Relaxed structures from a DFT study of a vacancy of O at the 180° domain wall on (100) in tetragonal BaTiO3

They can include metastable forms and reference structures, such as a clean host or a free molecule. Learned potentials proposed many of the starting structures, and made any amorphous part.

The defect with the wall at one place (Ba36O107Ti36, charge +2), relaxed in r2SCAN+rVV10:
179
Lattice="8.3186 0 0 0 7.8106 0 -0.0004 0 35.1627" pbc="T T T"
Ba 4.159 0.019 0.009
Ba 8.314 0.019 0.01
Ba 4.158 3.925 0.009
Ba 8.315 3.925 0.01
O 2.126 0.019 1.95
O 6.285 0.019 1.951
O 0.116 1.972 1.96
Ti 1.943 1.972 1.968
O 4.274 1.972 1.96
Ti 6.101 1.972 1.967
O 2.126 3.925 1.951
O 6.285 3.924 1.951
O 0.116 5.877 1.96
Ti 1.942 5.877 1.967
O 4.274 5.877 1.96
Ti 6.101 5.878 1.967
Ba 4.096 0.019 3.911
Ba 8.254 0.019 3.911
O 2.12 1.972 3.912
O 6.28 1.972 3.911
Ba 4.096 3.925 3.911
Ba 8.254 3.925 3.911
O 2.12 5.878 3.912
O 6.279 5.877 3.911
O 2.118 0.02 5.87
O 6.277 0.019 5.867
O 0.115 1.972 5.864
Ti 1.936 1.972 5.854
O 4.273 1.972 5.864
Ti 6.094 1.972 5.856
O 2.118 3.925 5.868
O 6.277 3.925 5.868
O 0.115 5.877 5.864
Ti 1.936 5.877 5.854
O 4.273 5.877 5.864
Ti 6.094 5.877 5.856
Ba 4.098 0.019 7.81
Ba 8.254 0.019 7.809
O 2.121 1.973 7.827
O 6.28 1.971 7.824
Ba 4.098 3.925 7.81
Ba 8.254 3.925 7.809
O 2.121 5.876 7.827
O 6.28 5.878 7.824
Ti 1.946 1.971 9.742
Ti 6.103 1.972 9.747
Ti 1.946 5.878 9.741
Ti 6.103 5.878 9.747
O 2.129 0.019 9.787
O 6.287 0.019 9.786
O 0.119 1.972 9.769
O 4.275 1.972 9.77
O 2.129 3.925 9.793
O 6.287 3.924 9.783
O 0.119 5.877 9.77
O 4.275 5.877 9.77
Ba 4.162 0.019 11.714
Ba 8.317 0.02 11.712
O 2.074 1.965 11.75
O 6.235 1.973 11.741
Ba 4.162 3.925 11.713
Ba 8.317 3.925 11.711
O 2.075 5.884 11.75
O 6.235 5.875 11.741
Ti 2.2 1.974 13.641
Ti 6.364 1.974 13.648
Ti 2.2 5.875 13.64
Ti 6.364 5.878 13.648
O 2.022 0.019 13.727
O 6.182 0.019 13.694
O 4.028 1.972 13.691
O 8.195 1.972 13.692
O 2.02 3.925 13.696
O 6.183 3.924 13.699
O 4.028 5.877 13.692
O 8.195 5.877 13.693
Ba 0.038 0.02 15.61
Ba 4.198 0.019 15.614
Ba 0.04 3.925 15.617
Ba 4.195 3.925 15.617
O 2.024 2.008 15.689
O 6.171 1.97 15.654
O 2.024 5.841 15.689
O 6.171 5.879 15.654
Ti 6.351 1.976 17.544
Ti 6.351 5.874 17.544
O 2.01 0.019 17.578
O 6.178 0.019 17.602
Ti 2.184 1.96 17.557
O 4.012 1.977 17.614
O 8.182 1.98 17.589
O 6.173 3.924 17.599
Ti 2.184 5.89 17.556
O 4.012 5.872 17.614
O 8.182 5.869 17.589
O 2.012 3.924 17.749
Ba 4.236 0.019 19.497
Ba 8.261 0.019 19.468
Ba 4.255 3.925 19.509
Ba 8.294 3.925 19.503
O 6.18 1.982 19.558
O 6.18 5.867 19.558
O 1.974 1.78 19.656
O 1.974 6.069 19.657
O 6.191 0.019 21.494
O 3.97 1.9 21.493
O 8.235 1.928 21.493
Ti 6.385 1.96 21.493
Ti 2.167 2.109 21.493
O 2.048 3.925 21.493
O 6.196 3.924 21.494
Ti 2.168 5.74 21.493
O 3.97 5.949 21.494
Ti 6.385 5.89 21.493
O 8.235 5.921 21.493
O 1.973 1.78 23.329
O 1.973 6.069 23.33
O 6.178 1.982 23.429
O 6.178 5.867 23.429
Ba 4.234 0.019 23.489
Ba 8.258 0.019 23.519
Ba 4.253 3.924 23.477
Ba 8.292 3.925 23.483
O 2.009 3.925 25.237
O 2.006 0.02 25.407
O 6.174 0.019 25.384
Ti 2.18 1.959 25.43
O 4.008 1.977 25.372
Ti 6.347 1.976 25.442
O 8.178 1.981 25.397
O 6.17 3.924 25.388
Ti 2.181 5.889 25.429
O 4.008 5.872 25.372
Ti 6.347 5.873 25.441
O 8.178 5.869 25.398
O 2.018 2.008 27.297
O 6.165 1.97 27.332
O 2.018 5.842 27.297
O 6.165 5.879 27.332
Ba 0.033 0.019 27.375
Ba 4.193 0.019 27.371
Ba 0.035 3.925 27.368
Ba 4.19 3.924 27.369
O 2.018 0.019 29.256
O 6.179 0.019 29.288
Ti 2.198 1.975 29.345
O 4.019 1.972 29.297
Ti 6.36 1.972 29.337
O 8.187 1.972 29.295
O 2.016 3.925 29.285
O 6.179 3.925 29.283
Ti 2.198 5.875 29.344
O 4.019 5.877 29.297
Ti 6.36 5.877 29.336
O 8.186 5.877 29.296
O 2.022 1.966 31.233
O 6.182 1.973 31.242
O 2.022 5.884 31.233
O 6.182 5.876 31.242
Ba 0.043 0.019 31.269
Ba 4.207 0.019 31.271
Ba 0.043 3.925 31.27
Ba 4.207 3.925 31.271
O 2.022 0.02 33.201
O 6.183 0.019 33.202
Ti 2.204 1.971 33.238
O 4.031 1.972 33.205
Ti 6.365 1.972 33.232
O 8.194 1.972 33.205
O 2.022 3.925 33.195
O 6.183 3.924 33.204
Ti 2.204 5.877 33.236
O 4.031 5.878 33.205
Ti 6.365 5.877 33.232
O 8.194 5.877 33.205
O 2.074 1.973 35.156
O 6.233 1.971 35.158
O 2.074 5.876 35.156
O 6.234 5.878 35.158

The defect with the wall at one place (Ba36O107Ti36, charge +2), relaxed in r2SCAN+rVV10:
179
Lattice="8.3186 0 0 0 7.8106 0 -0.0004 0 35.1627" pbc="T T T"
O 2.057 1.964 0.027
O 6.215 1.972 0.018
O 2.057 5.883 0.027
O 6.215 5.875 0.018
Ti 1.931 1.974 1.916
Ti 6.086 1.972 1.925
Ti 1.931 5.874 1.916
Ti 6.086 5.876 1.925
O 2.109 0.018 2.005
O 6.267 0.018 1.971
O 0.103 1.972 1.969
O 4.254 1.971 1.97
O 2.111 3.924 1.974
O 6.267 3.924 1.976
O 0.103 5.876 1.969
O 4.254 5.876 1.97
Ba 4.092 0.018 3.888
Ba 8.252 0.018 3.891
O 6.278 1.969 3.931
Ba 4.09 3.924 3.894
Ba 8.255 3.924 3.893
O 6.278 5.878 3.931
O 2.107 2.007 3.967
O 2.107 5.841 3.967
Ti 1.947 1.959 5.833
Ti 6.099 1.975 5.821
Ti 1.947 5.888 5.833
Ti 6.099 5.872 5.821
O 2.121 0.019 5.857
O 6.272 0.018 5.879
O 0.119 1.976 5.892
O 4.268 1.98 5.866
O 6.276 3.924 5.875
O 0.119 5.872 5.892
O 4.268 5.868 5.866
O 2.118 3.924 6.027
Ba 4.189 0.019 7.744
Ba 8.214 0.018 7.774
O 6.27 1.981 7.835
Ba 4.155 3.924 7.779
Ba 8.195 3.924 7.785
O 6.27 5.866 7.835
O 2.157 1.78 7.934
O 2.157 6.068 7.934
O 6.258 0.018 9.771
O 0.162 1.9 9.77
O 4.215 1.927 9.77
Ti 6.064 1.959 9.769
Ti 1.964 2.109 9.77
O 2.084 3.924 9.77
O 6.253 3.923 9.771
Ti 1.964 5.739 9.77
O 0.162 5.948 9.771
O 4.215 5.92 9.77
Ti 6.064 5.89 9.769
O 2.158 1.78 11.607
O 2.159 6.067 11.607
O 6.272 1.981 11.706
O 6.272 5.866 11.706
Ba 4.191 0.019 11.795
Ba 8.215 0.019 11.765
Ba 4.158 3.924 11.76
Ba 8.197 3.924 11.754
O 2.122 3.924 13.513
O 0.123 1.976 13.648
O 0.123 5.872 13.648
O 2.125 0.018 13.684
O 6.275 0.018 13.661
Ti 1.95 1.959 13.705
O 4.271 1.98 13.674
Ti 6.103 1.976 13.718
O 6.28 3.924 13.665
Ti 1.95 5.889 13.705
O 4.271 5.868 13.674
Ti 6.103 5.873 13.718
Ba 8.257 0.019 15.647
O 2.113 2.007 15.573
O 6.285 1.969 15.609
Ba 4.096 3.924 15.644
Ba 8.26 3.924 15.645
O 2.113 5.841 15.573
O 6.285 5.878 15.609
Ba 4.098 0.019 15.651
O 2.113 0.018 17.532
O 6.27 0.018 17.565
O 0.112 1.971 17.573
Ti 1.933 1.974 17.621
O 4.263 1.971 17.572
Ti 6.089 1.972 17.612
O 2.114 3.924 17.562
O 6.271 3.924 17.56
O 0.111 5.876 17.574
Ti 1.933 5.874 17.621
O 4.263 5.876 17.572
Ti 6.089 5.877 17.612
Ba 4.088 0.019 19.545
Ba 8.242 0.019 19.547
O 2.109 1.964 19.509
O 6.268 1.972 19.518
Ba 4.088 3.924 19.546
Ba 8.242 3.924 19.547
O 2.109 5.883 19.509
O 6.268 5.875 19.518
O 2.109 0.018 21.477
O 6.267 0.018 21.478
O 0.101 1.971 21.481
Ti 1.927 1.971 21.513
O 4.256 1.971 21.481
Ti 6.084 1.972 21.508
O 2.109 3.924 21.471
O 6.267 3.924 21.48
O 0.101 5.877 21.481
Ti 1.927 5.877 21.513
O 4.256 5.877 21.481
Ti 6.084 5.877 21.508
Ba 4.136 0.019 23.449
Ba 8.292 0.019 23.448
O 2.057 1.972 23.433
O 6.216 1.97 23.435
Ba 4.136 3.924 23.449
Ba 8.292 3.924 23.448
O 2.057 5.875 23.433
O 6.216 5.877 23.435
O 2.006 0.018 25.389
O 6.166 0.018 25.391
Ti 2.189 1.972 25.407
O 4.015 1.971 25.4
Ti 6.349 1.972 25.405
O 8.176 1.971 25.399
O 2.006 3.924 25.39
O 6.166 3.924 25.39
Ti 2.189 5.877 25.407
O 4.015 5.876 25.4
Ti 6.349 5.877 25.405
O 8.176 5.877 25.399
Ba 0.034 0.019 27.35
Ba 4.197 0.019 27.35
Ba 0.034 3.924 27.35
Ba 4.197 3.924 27.35
O 2.011 1.97 27.351
O 6.17 1.971 27.351
O 2.011 5.877 27.351
O 6.17 5.876 27.351
O 2.013 0.018 29.309
O 6.173 0.018 29.307
Ti 2.195 1.972 29.293
O 4.016 1.971 29.304
Ti 6.356 1.972 29.295
O 8.177 1.971 29.304
O 2.013 3.924 29.308
O 6.173 3.924 29.308
Ti 2.195 5.877 29.293
O 4.016 5.877 29.304
Ti 6.356 5.877 29.295
O 8.177 5.876 29.304
Ba 0.033 0.019 31.249
Ba 4.195 0.019 31.249
Ba 0.033 3.924 31.25
Ba 4.195 3.924 31.249
O 2.01 1.972 31.267
O 6.169 1.97 31.264
O 2.01 5.875 31.267
O 6.169 5.877 31.264
O 2.001 0.018 33.227
O 6.162 0.018 33.225
Ti 2.185 1.971 33.18
O 4.012 1.971 33.209
Ti 6.347 1.972 33.186
O 8.175 1.971 33.21
O 2.001 3.924 33.233
O 6.162 3.924 33.223
Ti 2.185 5.877 33.18
O 4.012 5.877 33.209
Ti 6.347 5.877 33.186
O 8.175 5.877 33.21
Ba 4.132 0.019 35.152
Ba 8.287 0.019 35.154
Ba 4.132 3.924 35.151
Ba 8.286 3.924 35.153

The defect with the wall at one place (Ba36O107Ti36, charge +2), relaxed in r2SCAN+rVV10:
179
Lattice="8.3186 0 0 0 7.8106 0 -0.0004 0 35.1627" pbc="T T T"
Ba 4.148 0.019 0.001
Ba 8.305 0.019 0.001
O 2.068 1.971 0.002
O 6.227 1.971 0.002
Ba 4.148 3.924 0.001
Ba 8.305 3.924 0.001
O 2.068 5.877 0.002
O 6.227 5.876 0.002
Ti 1.935 1.972 1.946
Ti 6.093 1.972 1.948
Ti 1.935 5.877 1.946
Ti 6.093 5.877 1.948
O 2.117 0.019 1.959
O 6.276 0.019 1.957
O 0.109 1.971 1.96
O 4.266 1.971 1.96
O 2.118 3.924 1.958
O 6.276 3.924 1.958
O 0.109 5.877 1.96
O 4.265 5.877 1.96
Ba 4.091 0.019 3.902
Ba 8.247 0.019 3.902
O 2.113 1.973 3.921
O 6.273 1.971 3.918
Ba 4.091 3.924 3.902
Ba 8.247 3.924 3.902
O 2.113 5.875 3.921
O 6.273 5.877 3.918
Ti 1.932 1.971 5.834
Ti 6.089 1.971 5.84
Ti 1.932 5.877 5.834
Ti 6.089 5.877 5.84
O 2.114 0.019 5.877
O 6.272 0.019 5.876
O 0.11 1.971 5.866
O 4.267 1.971 5.866
O 2.113 3.924 5.883
O 6.272 3.924 5.874
O 0.11 5.877 5.866
O 4.267 5.877 5.866
Ba 4.096 0.019 7.804
Ba 8.25 0.019 7.803
O 2.117 1.965 7.841
O 6.275 1.973 7.833
Ba 4.096 3.924 7.802
Ba 8.25 3.924 7.803
O 2.117 5.884 7.841
O 6.275 5.875 7.833
Ti 1.949 1.974 9.727
Ti 6.096 1.973 9.736
Ti 1.949 5.875 9.727
Ti 6.096 5.877 9.736
O 2.13 0.019 9.825
O 6.282 0.019 9.79
O 0.12 1.971 9.776
O 4.266 1.972 9.775
O 2.13 3.924 9.793
O 6.284 3.924 9.795
O 0.12 5.877 9.776
O 4.266 5.876 9.775
Ba 4.158 0.019 11.711
Ba 8.316 0.019 11.697
O 6.226 1.969 11.746
Ba 0 3.924 11.704
Ba 4.155 3.924 11.713
O 6.226 5.879 11.746
O 2.072 2.009 11.782
O 2.072 5.839 11.782
Ti 2.188 1.96 13.649
Ti 6.359 1.976 13.638
Ti 2.188 5.889 13.649
Ti 6.359 5.873 13.638
O 2.014 0.019 13.669
O 6.186 0.019 13.694
O 4.022 1.975 13.711
O 8.196 1.982 13.686
O 6.18 3.924 13.69
O 4.023 5.873 13.711
O 8.195 5.867 13.686
O 2.022 3.924 13.843
Ba 4.244 0.019 15.591
Ba 8.27 0.019 15.562
Ba 4.263 3.924 15.601
Ba 8.303 3.925 15.597
O 6.19 1.981 15.652
O 6.19 5.866 15.652
O 1.983 1.778 15.753
O 1.983 6.071 15.753
O 6.198 0.018 17.588
O 3.978 1.901 17.589
O 8.241 1.928 17.589
Ti 6.392 1.961 17.587
Ti 2.176 2.109 17.587
O 2.054 3.924 17.587
O 6.203 3.923 17.588
Ti 2.175 5.739 17.587
O 3.978 5.947 17.588
Ti 6.392 5.891 17.587
O 8.241 5.92 17.589
O 1.979 1.78 19.425
O 1.979 6.068 19.425
O 6.183 1.981 19.524
O 6.183 5.866 19.524
Ba 4.24 0.019 19.582
Ba 8.264 0.019 19.613
Ba 4.258 3.924 19.572
Ba 8.297 3.925 19.577
O 2.013 3.924 21.331
O 2.01 0.019 21.502
O 6.178 0.019 21.479
Ti 2.184 1.959 21.522
O 4.012 1.976 21.466
Ti 6.35 1.976 21.535
O 8.182 1.98 21.492
O 6.173 3.924 21.483
Ti 2.184 5.889 21.523
O 4.012 5.872 21.466
Ti 6.35 5.873 21.535
O 8.182 5.868 21.492
O 2.02 2.007 23.391
O 6.166 1.97 23.426
O 2.02 5.841 23.391
O 6.166 5.878 23.426
Ba 0.035 0.019 23.468
Ba 4.194 0.019 23.464
Ba 0.037 3.924 23.461
Ba 4.191 3.924 23.462
O 2.018 0.019 25.349
O 6.179 0.019 25.382
Ti 2.197 1.974 25.437
O 4.019 1.972 25.391
Ti 6.36 1.972 25.429
O 8.186 1.972 25.389
O 2.016 3.924 25.379
O 6.179 3.924 25.377
Ti 2.197 5.875 25.437
O 4.019 5.876 25.391
Ti 6.36 5.877 25.429
O 8.186 5.877 25.389
O 2.019 1.965 27.327
O 6.179 1.973 27.335
O 2.019 5.883 27.327
O 6.179 5.875 27.335
Ba 0.041 0.019 27.362
Ba 4.206 0.019 27.363
Ba 0.041 3.924 27.363
Ba 4.206 3.924 27.364
O 2.022 0.019 29.291
O 6.184 0.019 29.291
Ti 2.204 1.971 29.329
O 4.025 1.971 29.301
Ti 6.366 1.972 29.324
O 8.188 1.971 29.3
O 2.023 3.924 29.285
O 6.184 3.924 29.294
Ti 2.204 5.878 29.329
O 4.025 5.877 29.301
Ti 6.366 5.877 29.324
O 8.188 5.877 29.3
O 2.022 1.973 31.246
O 6.182 1.971 31.248
O 2.022 5.876 31.246
O 6.182 5.877 31.248
Ba 0.045 0.019 31.263
Ba 4.207 0.019 31.263
Ba 0.045 3.924 31.262
Ba 4.207 3.924 31.263
O 2.018 0.019 33.208
O 6.178 0.018 33.21
Ti 2.2 1.971 33.217
O 4.026 1.971 33.206
Ti 6.361 1.972 33.215
O 8.188 1.972 33.206
O 2.018 3.924 33.209
O 6.178 3.924 33.209
Ti 2.2 5.876 33.217
O 4.027 5.877 33.206
Ti 6.361 5.877 33.215
O 8.188 5.877 33.206

The defect with the wall at one place (Ba36O107Ti36, charge +2), relaxed in r2SCAN+rVV10:
179
Lattice="8.3186 0 0 0 7.8106 0 -0.0004 0 35.1627" pbc="T T T"
Ba 4.145 0.019 0.001
Ba 8.303 0.019 0.001
O 2.065 1.971 0.002
O 6.224 1.971 0.002
Ba 4.145 3.924 0.001
Ba 8.302 3.924 0.001
O 2.065 5.877 0.002
O 6.224 5.876 0.002
Ti 1.93 1.972 1.946
Ti 6.088 1.972 1.948
Ti 1.93 5.877 1.946
Ti 6.088 5.877 1.948
O 2.113 0.019 1.959
O 6.271 0.019 1.957
O 0.104 1.971 1.96
O 4.261 1.971 1.96
O 2.113 3.924 1.958
O 6.271 3.924 1.958
O 0.104 5.877 1.96
O 4.261 5.877 1.96
Ba 4.085 0.019 3.902
Ba 8.241 0.019 3.901
O 2.107 1.973 3.921
O 6.267 1.971 3.918
Ba 4.085 3.924 3.902
Ba 8.241 3.924 3.902
O 2.107 5.875 3.921
O 6.267 5.877 3.918
Ti 1.924 1.971 5.834
Ti 6.082 1.971 5.84
Ti 1.924 5.877 5.834
Ti 6.082 5.877 5.84
O 2.106 0.019 5.876
O 6.264 0.019 5.876
O 0.102 1.971 5.865
O 4.259 1.971 5.865
O 2.105 3.924 5.882
O 6.263 3.924 5.873
O 0.102 5.877 5.865
O 4.259 5.877 5.865
Ba 4.086 0.019 7.803
Ba 8.24 0.019 7.802
O 2.108 1.965 7.84
O 6.267 1.973 7.832
Ba 4.086 3.924 7.802
Ba 8.24 3.924 7.802
O 2.108 5.884 7.84
O 6.267 5.875 7.832
Ti 1.932 1.974 9.726
Ti 6.082 1.972 9.736
Ti 1.931 5.874 9.726
Ti 6.083 5.877 9.736
O 2.11 0.019 9.82
O 6.265 0.019 9.786
O 0.109 1.972 9.776
O 4.257 1.972 9.776
O 2.111 3.924 9.788
O 6.265 3.924 9.79
O 0.108 5.877 9.777
O 4.257 5.877 9.776
Ba 4.093 0.019 11.703
Ba 8.249 0.019 11.697
O 6.268 1.97 11.743
Ba 4.091 3.924 11.709
Ba 8.25 3.924 11.7
O 6.268 5.878 11.743
O 2.112 2.009 11.777
O 2.111 5.839 11.777
Ti 1.948 1.959 13.64
Ti 6.095 1.975 13.634
Ti 1.947 5.889 13.64
Ti 6.096 5.874 13.634
O 2.127 0.019 13.668
O 6.272 0.019 13.692
O 0.113 1.979 13.68
O 4.258 1.979 13.692
O 6.278 3.924 13.69
O 0.113 5.87 13.681
O 4.259 5.87 13.691
O 2.131 3.925 13.849
Ba 4.207 0.019 15.592
Ba 8.238 0.019 15.554
O 6.236 1.983 15.648
Ba 4.232 3.925 15.61
Ba 8.269 3.924 15.582
O 6.236 5.865 15.648
O 2.022 1.768 15.753
O 2.022 6.081 15.753
O 6.204 0.018 17.584
O 3.988 1.905 17.591
O 8.255 1.926 17.589
Ti 6.402 1.96 17.587
Ti 2.179 2.109 17.587
O 2.059 3.924 17.58
O 6.212 3.923 17.585
Ti 2.178 5.739 17.587
O 3.987 5.944 17.591
Ti 6.402 5.891 17.587
O 8.255 5.923 17.589
O 1.988 1.782 19.427
O 1.989 6.067 19.427
O 6.194 1.981 19.523
O 6.195 5.866 19.523
Ba 4.248 0.019 19.581
Ba 8.273 0.019 19.614
Ba 4.266 3.924 19.571
Ba 8.306 3.924 19.577
O 2.021 3.925 21.332
O 2.017 0.019 21.502
O 6.185 0.018 21.478
Ti 2.192 1.959 21.522
O 4.02 1.976 21.466
Ti 6.357 1.976 21.535
O 8.189 1.98 21.493
O 6.181 3.924 21.482
Ti 2.192 5.889 21.522
O 4.02 5.873 21.466
Ti 6.357 5.873 21.535
O 8.189 5.868 21.493
O 2.026 2.007 23.391
O 6.172 1.97 23.426
O 2.026 5.841 23.391
O 6.172 5.878 23.426
Ba 0.041 0.019 23.469
Ba 4.201 0.019 23.465
Ba 0.043 3.924 23.462
Ba 4.197 3.924 23.462
O 2.023 0.019 25.349
O 6.184 0.018 25.382
Ti 2.202 1.974 25.437
O 4.024 1.972 25.392
Ti 6.364 1.972 25.429
O 8.191 1.972 25.39
O 2.021 3.924 25.38
O 6.184 3.924 25.378
Ti 2.202 5.875 25.437
O 4.024 5.876 25.392
Ti 6.364 5.877 25.429
O 8.191 5.877 25.39
O 2.023 1.965 27.327
O 6.182 1.973 27.335
O 2.023 5.883 27.327
O 6.182 5.875 27.335
Ba 0.045 0.019 27.362
Ba 4.209 0.019 27.364
Ba 0.044 3.924 27.363
Ba 4.209 3.924 27.364
O 2.024 0.019 29.291
O 6.186 0.019 29.292
Ti 2.206 1.971 29.33
O 4.027 1.971 29.301
Ti 6.368 1.972 29.324
O 8.19 1.971 29.301
O 2.025 3.924 29.285
O 6.186 3.924 29.294
Ti 2.206 5.878 29.329
O 4.027 5.877 29.301
Ti 6.368 5.877 29.324
O 8.19 5.877 29.301
O 2.022 1.973 31.246
O 6.182 1.971 31.249
O 2.022 5.875 31.246
O 6.182 5.877 31.249
Ba 0.045 0.019 31.263
Ba 4.208 0.019 31.263
Ba 0.045 3.924 31.263
Ba 4.207 3.924 31.263
O 2.017 0.019 33.208
O 6.176 0.018 33.21
Ti 2.199 1.971 33.217
O 4.025 1.972 33.206
Ti 6.36 1.972 33.215
O 8.187 1.972 33.206
O 2.016 3.924 33.209
O 6.177 3.924 33.209
Ti 2.199 5.876 33.217
O 4.025 5.877 33.206
Ti 6.36 5.877 33.215
O 8.187 5.877 33.206

The defect with the wall at one place (Ba36O107Ti36, charge +2), relaxed in r2SCAN+rVV10:
179
Lattice="8.3186 0 0 0 7.8106 0 -0.0004 0 35.1627" pbc="T T T"
Ba 4.148 0.019 0.003
Ba 8.305 0.019 0.003
O 2.067 1.971 0.003
O 6.227 1.972 0.003
Ba 4.149 3.924 0.003
Ba 8.305 3.924 0.004
O 2.067 5.878 0.003
O 6.227 5.877 0.003
Ti 1.933 1.972 1.949
Ti 1.933 5.877 1.949
O 2.115 0.019 1.96
O 6.274 0.019 1.958
O 0.107 1.972 1.961
O 4.263 1.972 1.961
Ti 6.09 1.972 1.952
O 2.115 3.924 1.959
O 6.274 3.924 1.958
O 0.107 5.877 1.961
O 4.263 5.877 1.961
Ti 6.09 5.877 1.952
Ba 4.087 0.019 3.904
Ba 8.243 0.019 3.903
O 2.109 1.973 3.922
O 6.268 1.971 3.919
Ba 4.087 3.924 3.904
Ba 8.243 3.924 3.904
O 2.109 5.876 3.922
O 6.268 5.877 3.919
Ti 1.926 1.971 5.837
Ti 6.083 1.972 5.843
Ti 1.926 5.877 5.837
Ti 6.083 5.877 5.843
O 2.107 0.019 5.877
O 6.265 0.019 5.875
O 0.104 1.971 5.866
O 4.26 1.972 5.867
O 2.107 3.924 5.883
O 6.265 3.924 5.873
O 0.104 5.877 5.866
O 4.26 5.877 5.867
Ba 4.087 0.019 7.805
Ba 8.242 0.019 7.803
O 2.109 1.965 7.841
O 6.268 1.973 7.832
Ba 4.087 3.924 7.804
Ba 8.242 3.924 7.803
O 2.109 5.884 7.841
O 6.268 5.875 7.832
Ti 1.929 1.974 9.729
Ti 6.086 1.972 9.737
Ti 1.929 5.874 9.729
Ti 6.086 5.877 9.737
O 2.109 0.019 9.819
O 6.266 0.019 9.785
O 0.107 1.972 9.776
O 4.26 1.972 9.778
O 2.11 3.924 9.789
O 6.266 3.924 9.79
O 0.107 5.876 9.776
O 4.26 5.877 9.778
Ba 4.09 0.019 11.699
Ba 8.25 0.019 11.703
O 6.277 1.97 11.741
Ba 4.088 3.924 11.705
Ba 8.253 3.924 11.705
O 6.277 5.878 11.742
O 2.105 2.007 11.777
O 2.106 5.842 11.777
Ti 1.939 1.959 13.644
Ti 6.093 1.975 13.632
Ti 1.939 5.889 13.644
Ti 6.093 5.873 13.632
O 2.114 0.019 13.665
O 6.264 0.019 13.69
O 0.111 1.976 13.701
O 4.261 1.98 13.675
O 6.269 3.924 13.686
O 0.111 5.873 13.701
O 4.261 5.868 13.675
O 2.11 3.924 13.835
Ba 4.176 0.019 15.554
Ba 8.202 0.019 15.586
O 6.255 1.981 15.645
Ba 4.144 3.924 15.59
Ba 8.184 3.924 15.597
O 6.255 5.867 15.646
O 2.143 1.782 15.741
O 2.143 6.067 15.741
O 6.246 0.019 17.584
O 0.144 1.904 17.577
O 4.194 1.926 17.579
Ti 6.048 1.958 17.58
Ti 1.953 2.109 17.58
O 2.073 3.924 17.588
O 6.237 3.924 17.582
Ti 1.953 5.739 17.58
O 0.144 5.944 17.576
O 4.194 5.922 17.579
Ti 6.048 5.889 17.58
O 2.109 1.768 19.415
O 2.109 6.081 19.415
O 6.214 1.983 19.52
O 6.214 5.865 19.52
Ba 4.212 0.019 19.613
Ba 8.244 0.019 19.575
Ba 4.181 3.924 19.586
Ba 8.218 3.924 19.557
O 2 3.924 21.319
O 2.005 0.019 21.5
O 6.178 0.019 21.476
Ti 2.184 1.959 21.527
O 4.018 1.979 21.487
Ti 6.355 1.975 21.533
O 8.192 1.979 21.476
O 6.172 3.924 21.477
Ti 2.184 5.888 21.527
O 4.019 5.87 21.487
Ti 6.355 5.873 21.533
O 8.191 5.87 21.476
O 2.02 2.009 23.391
O 6.182 1.97 23.425
O 2.02 5.839 23.391
O 6.182 5.878 23.425
Ba 0.039 0.019 23.465
Ba 4.201 0.019 23.471
Ba 0.041 3.924 23.458
Ba 4.2 3.924 23.467
O 2.022 0.019 25.348
O 6.185 0.019 25.382
Ti 2.2 1.974 25.441
O 4.024 1.972 25.391
Ti 6.368 1.972 25.431
O 8.194 1.972 25.392
O 2.021 3.924 25.38
O 6.185 3.924 25.378
Ti 2.201 5.874 25.441
O 4.024 5.877 25.391
Ti 6.368 5.877 25.431
O 8.194 5.876 25.392
O 2.024 1.965 27.327
O 6.184 1.973 27.336
O 2.024 5.884 27.327
O 6.184 5.875 27.336
Ba 0.046 0.019 27.365
Ba 4.21 0.019 27.365
Ba 0.046 3.924 27.366
Ba 4.211 3.924 27.366
O 2.026 0.019 29.292
O 6.187 0.019 29.293
Ti 2.208 1.971 29.333
O 4.029 1.971 29.302
Ti 6.369 1.972 29.327
O 8.192 1.971 29.302
O 2.027 3.924 29.286
O 6.187 3.924 29.295
Ti 2.208 5.877 29.333
O 4.029 5.877 29.302
Ti 6.369 5.877 29.327
O 8.192 5.877 29.302
O 2.025 1.973 31.247
O 6.184 1.971 31.25
O 2.025 5.876 31.247
O 6.184 5.877 31.25
Ba 0.047 0.019 31.265
Ba 4.21 0.019 31.266
Ba 0.047 3.924 31.265
Ba 4.21 3.924 31.266
O 2.019 0.019 33.209
O 6.179 0.019 33.211
Ti 2.201 1.972 33.22
O 4.028 1.972 33.208
Ti 6.362 1.972 33.218
O 8.189 1.972 33.208
O 2.019 3.924 33.21
O 6.179 3.924 33.21
Ti 2.201 5.877 33.22
O 4.028 5.877 33.208
Ti 6.362 5.877 33.218
O 8.189 5.877 33.208
